Relaxed point defects in SnGaSbO6 (P42nm)

Each is one defect in a periodic cell, named by the atoms that it adds and removes. Nearby atoms may have rearranged, and its site needn't be the most stable one. Unless it was free, the lattice is the bulk crystal's, which may come from another functional.

One O vacancy (Ga10O59Sb10Sn10, charge +2), loosely relaxed in r2SCAN:
89
Lattice="0 4.6558 9.2856 9.3116 4.6558 0 -4.6558 9.3116 0" pbc="T T T"
O -1.428 3.207 0.001
O 6.174 6.099 0.022
O -1.464 7.861 0.025
Sn -4.648 9.322 0.03
Sn 4.65 9.305 0.003
O 6.078 10.781 0.04
O 3.188 12.535 0.043
Sb 2.454 2.445 1.358
Sb 2.327 6.975 1.531
Sb 2.269 11.584 1.525
O 0.924 3.649 1.605
O 5.499 3.681 1.588
O 3.718 5.524 1.589
O -0.906 5.565 1.588
Sb -2.32 6.979 1.57
Sb 7.019 7.017 1.555
O 0.909 8.39 1.575
O 5.582 8.386 1.584
O -1.004 10.222 1.596
O 3.709 10.219 1.584
O 8.497 5.63 1.661
O -3.696 8.472 1.661
O 3.139 3.132 3.049
O 1.409 6.045 3.032
O 6.115 6.052 3.04
O 3.249 7.89 3.028
O 1.352 10.684 3.039
O 3.14 12.497 3.047
Ga 0.003 4.675 3.1
Ga 4.702 4.695 3.084
O -1.384 7.885 3.059
O 7.918 7.94 3.051
Ga -0.003 9.278 3.093
Ga 4.65 9.302 3.079
O 6.047 10.729 3.05
Ga 4.466 13.771 3.108
O 0.884 3.722 4.635
O 3.762 5.492 4.626
Sn 2.328 6.984 4.622
Sn 7.011 7.014 4.643
O 0.867 8.441 4.649
O 5.541 8.436 4.628
O -0.94 10.183 4.633
O 3.768 10.183 4.63
O 0.819 13.039 4.629
O 5.569 13.14 4.597
O 3.851 14.889 4.591
O -0.859 5.521 4.655
Sn 2.272 11.576 4.662
Sn 6.99 11.624 4.651
Sn -2.224 11.74 4.8
Sb 0.004 4.649 6.203
O 1.422 6.036 6.199
O -1.417 7.901 6.226
O 3.259 7.901 6.192
O 7.926 7.901 6.236
Sb -0.021 9.295 6.197
Sb 4.664 9.312 6.172
O -3.238 10.736 6.243
O 6.064 10.727 6.224
O 3.239 12.578 6.181
Sb 0.044 13.999 6.193
Sb 4.663 13.973 6.176
O 1.448 15.375 6.204
O 1.376 10.708 6.252
O -1.368 12.603 6.344
Ga 2.331 6.981 7.649
O 0.913 8.372 7.683
O 5.604 8.404 7.669
O -0.941 10.224 7.696
O 8.41 10.239 7.706
O 3.76 10.26 7.667
Ga 2.345 11.646 7.723
Ga 6.999 11.645 7.727
O -3.732 13.048 7.715
O 0.95 13.053 7.685
O 5.582 13.051 7.68
O -0.896 14.912 7.683
O 3.745 14.896 7.682
Ga 2.345 16.31 7.731
Ga -2.345 11.626 7.792
O 3.258 7.93 9.15
O 1.485 6.122 9.255
Sn 0.003 9.311 9.284
Sn 4.715 9.365 9.261
O 1.461 10.737 9.283
O 3.221 12.494 9.282
Sn -0.01 13.94 9.273
O 1.419 15.407 9.258

One O vacancy (Ga10O59Sb10Sn10, charge +1, atomic moments summing to 0.7 μB), loosely relaxed in r2SCAN:
89
Lattice="0 4.6558 9.2856 9.3116 4.6558 0 -4.6558 9.3116 0" pbc="T T T"
Sn 0.002 0.006 0.009
O 3.201 3.21 0
Sn 4.663 4.653 0.001
O 6.138 6.08 0.014
O -1.464 7.865 0.007
O 6.075 10.785 0.022
O 3.206 12.522 0.029
Sb 2.33 2.323 1.511
Sb 2.337 6.973 1.535
Sb 6.998 6.999 1.544
Sb 2.286 11.591 1.528
O 0.9 3.731 1.596
O 5.557 3.707 1.589
O -0.928 5.582 1.578
O 3.745 5.565 1.592
O 8.475 5.62 1.641
Sb -2.327 6.987 1.555
O 0.931 8.378 1.574
O 5.577 8.387 1.581
O -3.698 8.468 1.642
O -0.915 10.204 1.59
O 3.719 10.22 1.582
O 6.1 6.047 3.043
O 1.411 6.059 3.043
O 3.251 7.897 3.04
O 7.9 7.934 3.041
O 1.381 10.687 3.046
O 6.04 10.732 3.045
O 3.177 12.497 3.048
O 3.247 3.245 3.064
Ga -0.004 4.68 3.081
Ga 4.686 4.675 3.091
O -1.389 7.885 3.053
Ga 0.009 9.279 3.081
Ga 4.649 9.303 3.082
Ga 4.492 13.801 3.093
O 0.876 3.74 4.622
O -0.868 5.525 4.643
O 3.788 5.53 4.644
Sn 2.331 6.985 4.64
Sn 7.003 7.006 4.636
O 0.871 8.437 4.647
O 5.536 8.434 4.636
O -0.918 10.179 4.626
O 3.767 10.179 4.639
Sn 6.986 11.627 4.645
O 0.864 13.068 4.646
O 5.569 13.139 4.591
O 3.842 14.883 4.589
Sn 2.288 11.59 4.662
Sn -2.232 11.732 4.719
Sb 0.006 4.651 6.19
O 1.42 6.043 6.215
O -1.42 7.897 6.225
O 3.25 7.904 6.223
O 7.918 7.905 6.225
Sb -0.021 9.297 6.192
Sb 4.658 9.309 6.182
O -3.226 10.736 6.21
O 1.382 10.711 6.247
O 6.051 10.728 6.222
O 3.261 12.569 6.193
Sb 0.038 13.995 6.194
Sb 4.674 13.979 6.169
O 1.451 15.374 6.211
O -1.378 12.594 6.294
Ga 2.334 6.987 7.711
O 0.911 8.381 7.682
O 5.584 8.387 7.683
O -0.941 10.228 7.69
O 3.742 10.234 7.684
O 8.386 10.225 7.687
Ga 2.345 11.644 7.728
Ga 6.983 11.632 7.732
O -3.741 13.033 7.693
O 0.946 13.049 7.684
O 5.588 13.056 7.676
O -0.893 14.908 7.686
O 3.753 14.899 7.672
Ga 2.348 16.308 7.725
Ga -2.341 11.632 7.761
O 1.452 6.096 9.229
O -1.445 7.857 9.28
Sn 0 9.313 9.283
O 1.46 10.749 9.279
O 3.221 12.506 9.277
Sn 0.001 13.945 9.279
Sn 4.654 13.964 9.283
O 1.446 15.404 9.256

One Ga vacancy (Ga9O60Sb10Sn10, charge -3), loosely relaxed in r2SCAN:
89
Lattice="0 4.6558 9.2856 9.3116 4.6558 0 -4.6558 9.3116 0" pbc="T T T"
O 1.453 1.472 0
O 3.205 3.215 0.008
Sn -0.017 4.672 0.002
Sn 0.001 9.306 -0.001
O 1.452 10.745 0.006
Sn 4.655 13.968 0.122
O 8.32 5.647 1.505
Sb -2.336 6.992 1.529
Sb 2.331 6.984 1.533
Sb 6.99 6.978 1.532
O -3.663 8.323 1.502
Sb 2.317 2.334 1.567
O 5.565 3.733 1.564
O 0.923 3.781 1.58
O -0.905 5.601 1.588
O 3.727 5.585 1.575
O 0.929 8.376 1.574
O 5.565 8.372 1.574
O -0.91 10.23 1.564
O 3.737 10.187 1.561
Sb 2.342 11.632 1.56
O 3.288 3.296 3.048
O 1.409 6.065 3.044
O 6.021 6.093 3.043
O -1.362 7.875 3.039
O 3.248 7.9 3.042
O 7.869 7.955 3.046
O 1.37 10.671 3.042
O 6.102 10.669 3.041
O -3.208 10.781 3.025
O 3.212 12.5 3.016
Ga -0.023 4.661 3.106
Ga 4.683 4.659 3.081
Ga -0.023 9.309 3.081
Ga 4.68 9.307 3.075
O 3.775 5.548 4.642
Sn 2.326 6.98 4.648
Sn 7.012 6.955 4.647
O 0.887 8.424 4.642
O 5.532 8.396 4.641
O -0.88 10.182 4.648
O 3.787 10.157 4.643
Sn -2.367 11.622 4.62
Sn 2.369 11.663 4.608
Sn 6.964 11.666 4.643
O 0.885 13.102 4.648
O 0.868 3.811 4.671
O -0.874 5.564 4.667
O 5.58 13.039 4.741
O 3.739 14.892 4.743
Sb 4.659 13.965 6.114
Sb -0.02 4.673 6.232
O 1.406 6.074 6.242
O -1.352 7.878 6.247
O 3.249 7.895 6.237
Sb 0.01 9.315 6.178
Sb 4.676 9.289 6.181
O -3.236 10.737 6.244
O 1.418 10.718 6.197
O 6.102 10.658 6.243
O 3.239 12.541 6.235
O -1.412 12.571 6.203
Sb -0.004 13.969 6.177
O 7.864 7.954 6.255
O 1.36 15.402 6.254
O 0.942 8.413 7.693
O 5.561 8.365 7.701
O 3.725 10.211 7.671
O 8.4 10.25 7.735
O -0.893 10.255 7.665
Ga 2.335 11.637 7.706
Ga 6.983 11.646 7.727
Ga -2.337 11.655 7.716
O 0.923 13.046 7.676
O 5.568 13.035 7.661
O -3.737 13.063 7.713
O -0.934 14.879 7.689
O 3.739 14.877 7.685
Ga 2.349 16.279 7.74
Ga 2.318 6.982 7.751
O -1.383 12.47 9.249
O -1.499 7.934 9.26
Sn 4.656 9.316 9.284
O 1.454 10.762 9.268
O 6.04 10.809 9.255
O 3.206 12.51 9.269
Sn 4.678 13.954 9.257
O 6.167 15.352 9.251
O 3.198 17.156 9.28

One Ga vacancy (Ga9O60Sb10Sn10, charge -2, atomic moments summing to 0.8 μB), loosely relaxed in r2SCAN:
89
Lattice="0 4.6558 9.2856 9.3116 4.6558 0 -4.6558 9.3116 0" pbc="T T T"
O 1.453 1.467 0.003
O 3.209 3.212 0.001
Sn -0.01 4.669 0.001
O 1.449 10.749 0
Sn 4.656 13.967 0.106
O 8.327 5.638 1.526
Sb -2.327 6.98 1.531
Sb 2.331 6.984 1.535
Sb 6.982 6.988 1.535
O -3.67 8.33 1.519
Sb 2.329 2.339 1.556
O 5.568 3.733 1.572
O 0.926 3.769 1.584
O -0.905 5.59 1.588
O 3.728 5.581 1.576
O 0.929 8.381 1.575
O 5.564 8.38 1.574
O -0.912 10.23 1.572
O 3.734 10.2 1.569
Sb 2.33 11.627 1.55
O 3.281 3.284 3.047
O 1.408 6.065 3.043
O 6.027 6.09 3.042
O -1.367 7.877 3.038
O 3.249 7.901 3.042
O 7.876 7.946 3.046
O 1.378 10.683 3.043
O 6.094 10.677 3.041
O -3.221 10.764 3.019
O 3.226 12.519 3.013
Ga -0.017 4.662 3.106
Ga 4.673 4.662 3.083
Ga -0.014 9.305 3.082
Ga 4.674 9.306 3.078
O 3.774 5.544 4.641
Sn 2.326 6.981 4.646
Sn 7.003 6.963 4.648
O 0.887 8.428 4.642
O 5.531 8.405 4.641
O -0.882 10.182 4.641
O 3.785 10.167 4.639
Sn -2.356 11.627 4.624
Sn 2.358 11.657 4.617
Sn 6.972 11.656 4.643
O 0.887 13.102 4.641
O 0.871 3.801 4.665
O -0.874 5.556 4.664
O 5.579 13.049 4.728
O 3.743 14.886 4.729
Sb 4.659 13.966 6.128
Sb -0.015 4.671 6.226
O 1.405 6.072 6.238
O -1.36 7.882 6.243
O 3.25 7.896 6.233
O 7.874 7.946 6.25
Sb 0.009 9.314 6.179
Sb 4.672 9.293 6.182
O -3.24 10.734 6.236
O 1.414 10.72 6.203
O 6.094 10.669 6.24
O 3.242 12.546 6.23
O -1.409 12.567 6.206
Sb -0.004 13.969 6.177
O 1.365 15.399 6.248
Ga 2.32 6.98 7.743
O 0.94 8.409 7.692
O 5.566 8.372 7.7
O -0.9 10.25 7.668
O 3.726 10.217 7.673
O 8.399 10.244 7.732
Ga 2.333 11.639 7.711
Ga 6.985 11.644 7.727
Ga -2.334 11.654 7.717
O 0.924 13.047 7.676
O 5.571 13.037 7.667
O -3.736 13.059 7.711
O -0.935 14.877 7.689
O 3.737 14.881 7.685
Ga 2.345 16.284 7.735
O -1.487 7.92 9.265
Sn 4.656 9.318 9.283
O 1.453 10.762 9.272
O 6.055 10.801 9.263
O -1.393 12.475 9.257
O 3.207 12.511 9.272
Sn 0.001 13.96 9.283
Sn 4.67 13.957 9.26
O 6.154 15.364 9.257
O 3.2 17.16 9.284

One Sb vacancy (Ga10O60Sb9Sn10, charge -5), loosely relaxed in r2SCAN:
89
Lattice="0 4.6558 9.2856 9.3116 4.6558 0 -4.6558 9.3116 0" pbc="T T T"
O 1.456 1.468 0.028
O -1.357 3.151 0.047
O 3.211 3.202 0.016
Sn 0.012 4.642 0.002
Sn 4.698 4.618 0.01
O 6.174 5.996 0.048
Sn -0.016 9.321 0.003
Sn 9.275 4.69 0.051
O 1.347 10.819 0.058
O 3.119 12.621 0.069
Sb -2.344 6.998 1.531
Sb 2.341 6.98 1.515
O 5.551 8.377 1.504
O 3.741 10.201 1.536
Sb 2.338 2.348 1.581
O 5.534 3.681 1.628
O 0.952 3.771 1.602
O 3.71 5.536 1.573
O -0.889 5.611 1.557
O 8.404 5.616 1.626
Sb 6.972 6.998 1.553
O -3.735 8.399 1.573
O 0.943 8.402 1.572
O -0.922 10.238 1.602
Sb 2.341 11.594 1.568
O 1.407 6.074 3.026
O 5.991 6.096 3.012
O -1.34 7.873 2.992
O 3.256 7.888 3.023
O 7.851 8.002 3.018
Ga 4.694 9.287 3.005
O 6.117 10.644 2.998
O -3.242 10.741 3.027
O 3.237 12.542 3.023
O 3.23 3.244 3.107
Ga 4.653 4.641 3.097
Ga -0.039 4.691 3.092
Ga 0.014 9.314 3.094
O 1.428 10.703 3.101
Ga 4.641 13.978 3.246
O 5.567 13.043 4.503
O 3.751 14.913 4.528
O 0.859 3.836 4.632
O -0.882 5.605 4.639
O 3.774 5.55 4.631
Sn 7.046 6.92 4.649
Sn 2.333 6.983 4.634
O 0.88 8.404 4.629
O 5.541 8.371 4.613
O 3.803 10.133 4.6
O -0.891 10.16 4.617
Sn 6.914 11.712 4.637
O 0.89 13.109 4.623
Sn -2.43 11.567 4.719
Sn 2.429 11.7 4.705
Sb -0.035 4.677 6.193
O 1.404 6.071 6.222
O -1.339 7.852 6.222
O 3.253 7.896 6.219
O 7.84 8 6.226
Sb -0.026 9.3 6.179
Sb 4.692 9.291 6.156
O 6.127 10.627 6.212
O 1.368 10.652 6.204
O -1.365 12.62 6.21
Sb 0.029 13.974 6.183
O 1.337 15.427 6.231
O -3.201 10.801 6.31
O 3.197 12.476 6.294
Ga 2.323 6.978 7.737
O 5.577 8.343 7.683
O 0.937 8.366 7.691
O 3.753 10.149 7.696
O -0.89 10.222 7.711
O 8.389 10.28 7.706
Ga -2.371 11.633 7.7
Ga 2.374 11.644 7.687
Ga 6.952 11.661 7.746
O -3.754 13.129 7.72
O 0.898 13.056 7.716
O -0.934 14.914 7.692
O 5.687 12.915 7.79
O 3.618 15.014 7.808
Ga 2.363 16.28 7.755
Sn 4.664 13.966 9.028
O 1.458 10.746 9.265
O -1.453 12.536 9.267
O 3.205 12.481 9.278
O 6.131 15.431 9.284

One Sb vacancy (Ga10O60Sb9Sn10, charge -4, atomic moments summing to 0.8 μB), loosely relaxed in r2SCAN:
89
Lattice="0 4.6558 9.2856 9.3116 4.6558 0 -4.6558 9.3116 0" pbc="T T T"
O 1.456 1.465 0.025
O -1.383 3.167 0.03
O 3.21 3.204 0.013
Sn 0.009 4.646 0.002
Sn 4.688 4.627 0.005
Sn 9.284 4.682 0.043
O 6.158 6.023 0.031
Sn -0.013 9.318 0.004
O 1.372 10.803 0.042
O 3.136 12.597 0.053
Sb -2.341 6.99 1.533
Sb 2.342 6.982 1.519
O 5.553 8.379 1.507
O 3.739 10.206 1.539
Sb 2.339 2.346 1.577
O 5.539 3.689 1.616
O 0.945 3.765 1.599
O 3.713 5.54 1.576
O -0.892 5.604 1.559
O 8.399 5.611 1.615
Sb 6.97 6.997 1.551
O -3.733 8.395 1.576
O 0.944 8.404 1.575
O -0.917 10.239 1.599
Sb 2.337 11.602 1.568
O 1.409 6.073 3.028
O 6.001 6.09 3.014
O -1.349 7.878 2.997
O 3.256 7.891 3.027
O 7.858 7.986 3.02
Ga 4.691 9.288 3.017
O -3.246 10.735 3.026
O 6.11 10.653 3.004
O 3.244 12.548 3.023
O 3.232 3.241 3.102
Ga 4.654 4.637 3.097
Ga -0.034 4.687 3.094
Ga 0.012 9.317 3.095
O 1.428 10.707 3.096
Ga 4.644 13.976 3.224
O 5.558 13.054 4.529
O 0.858 3.82 4.64
O 3.77 5.543 4.631
O -0.88 5.6 4.636
Sn 2.332 6.982 4.638
O 0.885 8.413 4.631
O 5.538 8.375 4.613
O 3.804 10.148 4.611
O -0.893 10.164 4.63
Sn 6.923 11.707 4.642
O 0.896 13.107 4.635
O 3.756 14.896 4.55
Sn 7.038 6.924 4.653
Sn -2.426 11.566 4.712
Sn 2.427 11.701 4.699
Sb -0.039 4.682 6.19
O 1.405 6.069 6.226
O -1.34 7.858 6.23
O 3.253 7.897 6.221
O 7.843 7.993 6.231
Sb -0.014 9.301 6.179
Sb 4.696 9.286 6.159
O 6.124 10.634 6.219
O 1.381 10.672 6.209
O -1.378 12.602 6.216
Sb 0.018 13.974 6.181
O 1.337 15.422 6.237
O -3.226 10.768 6.315
O 3.226 12.509 6.302
Ga 2.324 6.979 7.737
O 0.939 8.377 7.693
O 5.571 8.35 7.691
O -0.895 10.227 7.702
O 3.751 10.167 7.687
O 8.397 10.271 7.711
Ga -2.362 11.638 7.71
Ga 2.363 11.639 7.699
Ga 6.964 11.651 7.736
O 5.668 12.938 7.746
O -3.752 13.111 7.709
O 0.901 13.052 7.706
O -0.936 14.902 7.693
Ga 2.351 16.287 7.747
O 3.636 14.994 7.765
Sn 4.659 13.97 9.071
O 1.455 10.75 9.271
O -1.451 12.534 9.272
O 3.209 12.488 9.277
O 6.125 15.426 9.282

One Sn vacancy (Ga10O60Sb10Sn9, charge -4), loosely relaxed in r2SCAN:
89
Lattice="0 4.6558 9.2856 9.3116 4.6558 0 -4.6558 9.3116 0" pbc="T T T"
O -1.511 3.275 0.002
O 3.242 3.257 0.005
Sn -0.043 4.672 0.025
Sn 4.692 4.659 0.004
O 1.446 6.108 -0.001
Sn -0.036 9.309 0.007
O 1.414 10.712 0.001
Sb 2.268 2.302 1.493
Sb 7.03 6.932 1.549
Sb -2.369 7.029 1.545
Sb 2.325 6.986 1.545
Sb 2.391 11.672 1.48
O 5.581 3.747 1.602
O 0.902 3.781 1.612
O -0.92 5.621 1.613
O 3.727 5.592 1.584
O 8.352 5.614 1.642
O -3.691 8.346 1.629
O 5.573 8.34 1.59
O 0.93 8.385 1.589
O -0.921 10.228 1.603
O 3.753 10.185 1.583
Ga 4.667 13.962 2.915
O 3.231 3.259 3.007
O 1.426 10.722 2.997
O 3.259 12.538 3.042
Ga -0.03 4.674 3.144
Ga 4.647 4.655 3.076
O 1.408 6.075 3.059
O 6.004 6.091 3.084
O -1.344 7.88 3.076
O 3.243 7.897 3.06
O 7.858 7.963 3.081
Ga 0.002 9.329 3.083
Ga 4.685 9.284 3.078
O 6.103 10.646 3.07
O -3.247 10.736 3.054
O 3.767 5.527 4.646
Sn -2.309 6.964 4.645
O -0.851 10.244 4.621
O 3.75 10.156 4.627
Sn 2.329 11.632 4.605
Sn -2.353 11.682 4.626
O 0.888 13.092 4.626
O 5.53 13.055 4.6
O 3.783 14.825 4.624
O 0.867 3.809 4.678
O -0.856 5.541 4.698
Sn 2.315 6.984 4.672
Sn 7.002 6.969 4.656
O 5.508 8.401 4.66
O 0.896 8.472 4.651
Sb 4.684 13.938 6.141
O 1.413 6.096 6.24
O 7.888 7.879 6.231
O -1.445 7.984 6.198
Sb -0.023 9.349 6.186
Sb 4.641 9.309 6.186
O -3.197 10.65 6.181
O 1.411 10.735 6.212
O 5.993 10.745 6.195
O -1.341 12.53 6.191
O 3.247 12.544 6.2
Sb 0.015 13.963 6.184
O 1.417 15.357 6.242
O 3.234 7.911 6.251
Sb -0.007 4.66 6.364
O 8.319 10.302 7.623
O -3.669 12.979 7.614
O 0.904 8.444 7.687
O 5.565 8.391 7.668
O 3.722 10.241 7.685
O -0.92 10.28 7.685
Ga 2.335 11.645 7.723
Ga 7.026 11.598 7.729
Ga -2.376 11.682 7.725
O 0.931 13.034 7.686
O 5.579 13.006 7.66
O 3.757 14.838 7.659
O -0.913 14.88 7.667
Ga 2.267 6.957 7.782
Ga 2.385 16.317 7.769
O 1.466 6.148 9.273
O 6.048 10.809 9.283
O -1.39 12.468 9.28
O 3.21 12.518 9.281
Sn 4.701 13.951 9.275
O 6.171 15.346 9.281
O 3.19 17.133 9.257

One Sn vacancy (Ga10O60Sb10Sn9, charge -3, atomic moments summing to 0.8 μB), loosely relaxed in r2SCAN:
89
Lattice="0 4.6558 9.2856 9.3116 4.6558 0 -4.6558 9.3116 0" pbc="T T T"
O 3.231 3.244 0.004
O -1.503 3.266 0.001
Sn -0.036 4.672 0.021
Sn 4.678 4.66 0.002
O 1.446 6.109 0
Sn -0.023 9.309 0.004
O 1.423 10.724 -0.001
Sb 2.275 2.302 1.498
Sb 7.02 6.942 1.548
Sb -2.358 7.02 1.544
Sb 2.325 6.986 1.547
Sb 2.383 11.67 1.488
O 5.582 3.746 1.593
O 0.903 3.768 1.604
O -0.919 5.613 1.61
O 3.727 5.587 1.585
O 8.361 5.61 1.626
O -3.696 8.354 1.614
O 0.928 8.389 1.588
O 5.574 8.35 1.589
O -0.924 10.227 1.594
O 3.752 10.197 1.58
Ga 4.667 13.962 2.934
O 3.232 3.252 3.011
O -3.25 10.73 3.05
O 1.424 10.726 3.003
O 3.26 12.546 3.039
Ga -0.023 4.671 3.135
Ga 4.647 4.652 3.077
O 1.407 6.072 3.058
O 6.014 6.084 3.075
O -1.357 7.888 3.069
O 3.246 7.898 3.058
O 7.869 7.953 3.074
Ga 0.002 9.329 3.083
Ga 4.68 9.288 3.079
O 6.094 10.661 3.063
O 3.765 5.524 4.646
Sn -2.314 6.971 4.643
O 0.893 8.463 4.649
O -0.856 10.234 4.625
O 3.757 10.163 4.63
Sn 2.331 11.634 4.613
Sn -2.348 11.672 4.631
O 0.886 13.092 4.628
O 5.531 13.063 4.606
O 3.782 14.833 4.624
O 0.87 3.802 4.674
O -0.861 5.54 4.691
Sn 2.317 6.983 4.667
Sn 6.999 6.971 4.654
O 5.516 8.407 4.659
Sb 4.675 13.946 6.144
O 1.407 6.086 6.246
O 3.236 7.906 6.246
O 7.895 7.889 6.238
O -1.434 7.965 6.207
Sb -0.016 9.341 6.186
Sb 4.643 9.307 6.188
O -3.21 10.667 6.195
O 1.41 10.732 6.214
O 6.012 10.736 6.205
O -1.356 12.538 6.201
O 3.248 12.548 6.204
Sb 0.013 13.965 6.186
O 1.415 15.364 6.239
Sb -0.005 4.658 6.326
O 8.328 10.291 7.64
O -3.68 12.988 7.634
O 0.907 8.432 7.689
O 5.569 8.391 7.675
O 3.723 10.24 7.684
O -0.917 10.269 7.684
Ga 2.334 11.645 7.724
Ga 7.01 11.615 7.732
Ga -2.359 11.668 7.727
O 0.932 13.037 7.685
O 5.576 13.016 7.661
O 3.754 14.85 7.666
O -0.917 14.88 7.674
Ga 2.279 6.961 7.775
Ga 2.376 16.312 7.765
O 1.447 6.125 9.27
O 6.055 10.803 9.281
O -1.397 12.476 9.279
O 3.21 12.517 9.283
Sn 4.694 13.952 9.277
O 6.162 15.356 9.28
O 3.208 17.154 9.258

One interstitial O atom (Ga10O61Sb10Sn10, charge -2), loosely relaxed in r2SCAN:
91
Lattice="0 4.6558 9.2856 9.3116 4.6558 0 -4.6558 9.3116 0" pbc="T T T"
O -1.461 7.898 0.008
O 3.223 7.874 0.009
Sn -0.021 9.357 0.011
O 1.481 10.757 0.001
O 6.136 10.78 0.009
Sb 2.366 2.433 1.516
O 0.966 3.847 1.547
O 8.396 5.592 1.55
Sb 2.34 6.985 1.534
Sb 7.006 6.999 1.54
O 5.582 3.732 1.566
O -0.915 5.588 1.575
O 3.743 5.563 1.567
Sb -2.302 7.002 1.558
O -3.689 8.433 1.577
O 0.939 8.416 1.58
O 5.604 8.407 1.562
O 3.762 10.238 1.571
O -0.902 10.289 1.601
Sb 2.355 11.653 1.552
O -3.355 10.931 2.905
O 1.428 6.087 3.046
O 6.075 6.066 3.024
O -1.359 7.894 3.037
O 3.293 7.873 3.007
O 7.927 7.908 3.04
O 6.044 10.748 3.036
O 3.312 12.617 2.992
O 3.253 3.26 3.071
Ga 4.671 4.625 3.094
Ga 0.003 4.697 3.1
Ga 0.058 9.348 3.092
Ga 4.673 9.295 3.068
O 1.489 10.761 3.076
Ga 4.73 14.045 3.061
O -3.242 9.129 4.496
O 0.872 3.782 4.634
O -0.89 5.604 4.618
O 3.822 5.552 4.637
Sn 2.382 7.011 4.644
O 0.912 8.438 4.631
O 5.567 8.407 4.613
O 3.645 9.947 4.609
O -0.783 10.258 4.623
Sn -2.413 11.502 4.642
O 0.92 13.074 4.612
O 3.775 14.816 4.614
Sn 7.002 6.957 4.651
Sn 2.565 11.717 4.708
Sn 6.811 11.783 4.667
O 4.731 12.062 5.207
Sb -0.019 4.703 6.148
Sb 4.692 13.855 6.114
O 1.423 6.087 6.201
O -1.394 7.94 6.228
O 7.915 7.915 6.224
Sb 0.045 9.342 6.163
Sb 4.714 9.319 6.166
O 1.471 10.722 6.221
O -1.423 12.555 6.176
Sb 0.025 13.918 6.167
O 1.404 15.373 6.24
O 3.294 7.897 6.251
O 6.311 10.5 6.275
O -3.312 10.788 6.326
O 2.895 12.883 6.389
O 3.804 10.306 7.648
O -0.846 5.633 7.705
Ga 2.347 6.983 7.707
O 0.936 8.403 7.676
O 5.579 8.357 7.696
O -0.894 10.27 7.667
Ga 7.028 11.634 7.721
Ga -2.325 11.69 7.718
Ga 2.302 11.681 7.739
O 0.793 12.991 7.746
O 5.6 13.008 7.694
O -3.715 13.109 7.669
O -0.921 14.889 7.664
O 3.806 14.917 7.673
Ga 2.376 16.272 7.726
O 3.238 7.908 9.242
Sn 0.041 4.678 9.278
O 1.491 6.149 9.28
O -1.428 7.882 9.282
Sn -0.001 9.343 9.264
Sn 4.694 9.342 9.263
O 1.467 10.774 9.273
O 6.143 10.768 9.284
Sn 4.675 13.994 9.253
O 3.234 17.188 9.28

One interstitial O atom (Ga10O61Sb10Sn10, charge -1, atomic moments summing to 0.9 μB), loosely relaxed in r2SCAN:
91
Lattice="0 4.6558 9.2856 9.3116 4.6558 0 -4.6558 9.3116 0" pbc="T T T"
O 6.137 6.114 0
O 3.22 7.876 0.004
Sn -0.016 9.349 0.01
O 1.479 10.758 0.003
O 6.127 10.775 -0.001
Sb 2.358 2.407 1.52
Sb -2.303 6.997 1.544
Sb 2.342 7.002 1.539
Sb 7.005 7.004 1.538
Sb 2.344 11.654 1.55
O 5.58 3.74 1.57
O 0.95 3.809 1.557
O -0.922 5.573 1.569
O 3.751 5.592 1.575
O 8.411 5.602 1.554
O -3.696 8.423 1.572
O 0.946 8.425 1.577
O 5.597 8.405 1.576
O 3.756 10.245 1.582
O -0.906 10.279 1.597
O 3.265 3.286 3.049
O 1.423 6.087 3.04
O 6.089 6.065 3.032
O -1.324 7.863 3.018
O 3.274 7.906 3.031
O 7.931 7.907 3.045
O 6.06 10.74 3.036
O -3.3 10.887 2.966
O 3.282 12.613 3.008
Ga 4.7 14.033 3.045
Ga 0.007 4.692 3.083
Ga 4.676 4.659 3.087
Ga 0.039 9.337 3.087
Ga 4.668 9.314 3.081
O 1.459 10.754 3.072
O -3.265 8.981 4.413
O 0.883 3.805 4.633
O -0.875 5.579 4.623
O 3.808 5.559 4.641
Sn 2.357 7.007 4.644
Sn 7.01 6.967 4.649
O 0.896 8.444 4.635
O 5.554 8.409 4.621
O 3.71 10.067 4.649
O -0.843 10.23 4.622
Sn -2.348 11.627 4.637
O 0.895 13.092 4.623
O 3.791 14.81 4.624
Sn 2.455 11.71 4.683
Sn 6.923 11.699 4.652
O 4.843 12.192 5.123
Sb -0.007 4.692 6.164
O 1.418 6.085 6.212
O -1.4 7.926 6.229
O 3.277 7.905 6.239
O 7.919 7.915 6.223
Sb 0.021 9.338 6.166
Sb 4.708 9.292 6.185
O 1.43 10.728 6.22
O -1.411 12.577 6.202
Sb 4.683 13.908 6.154
Sb 0.023 13.957 6.179
O 1.424 15.376 6.238
O 6.266 10.526 6.272
O -3.271 10.758 6.257
O 2.976 12.783 6.363
O -0.859 5.616 7.702
Ga 2.34 6.995 7.714
O 0.931 8.408 7.674
O 5.577 8.353 7.708
O -0.908 10.26 7.671
O 3.791 10.289 7.654
Ga 7.017 11.632 7.726
Ga -2.326 11.666 7.718
Ga 2.294 11.656 7.744
O 0.831 13.022 7.73
O 5.595 13.021 7.692
O -3.718 13.08 7.668
O -0.914 14.909 7.674
O 3.8 14.922 7.677
Ga 2.369 16.285 7.734
O 1.485 6.138 9.279
O -1.434 7.88 9.278
O 3.224 7.91 9.255
Sn 0.003 9.334 9.266
Sn 4.681 9.344 9.275
O 1.463 10.773 9.284
O -1.453 12.544 9.282
Sn -4.617 13.981 9.276
Sn 4.67 13.987 9.271
O 3.231 17.188 9.284
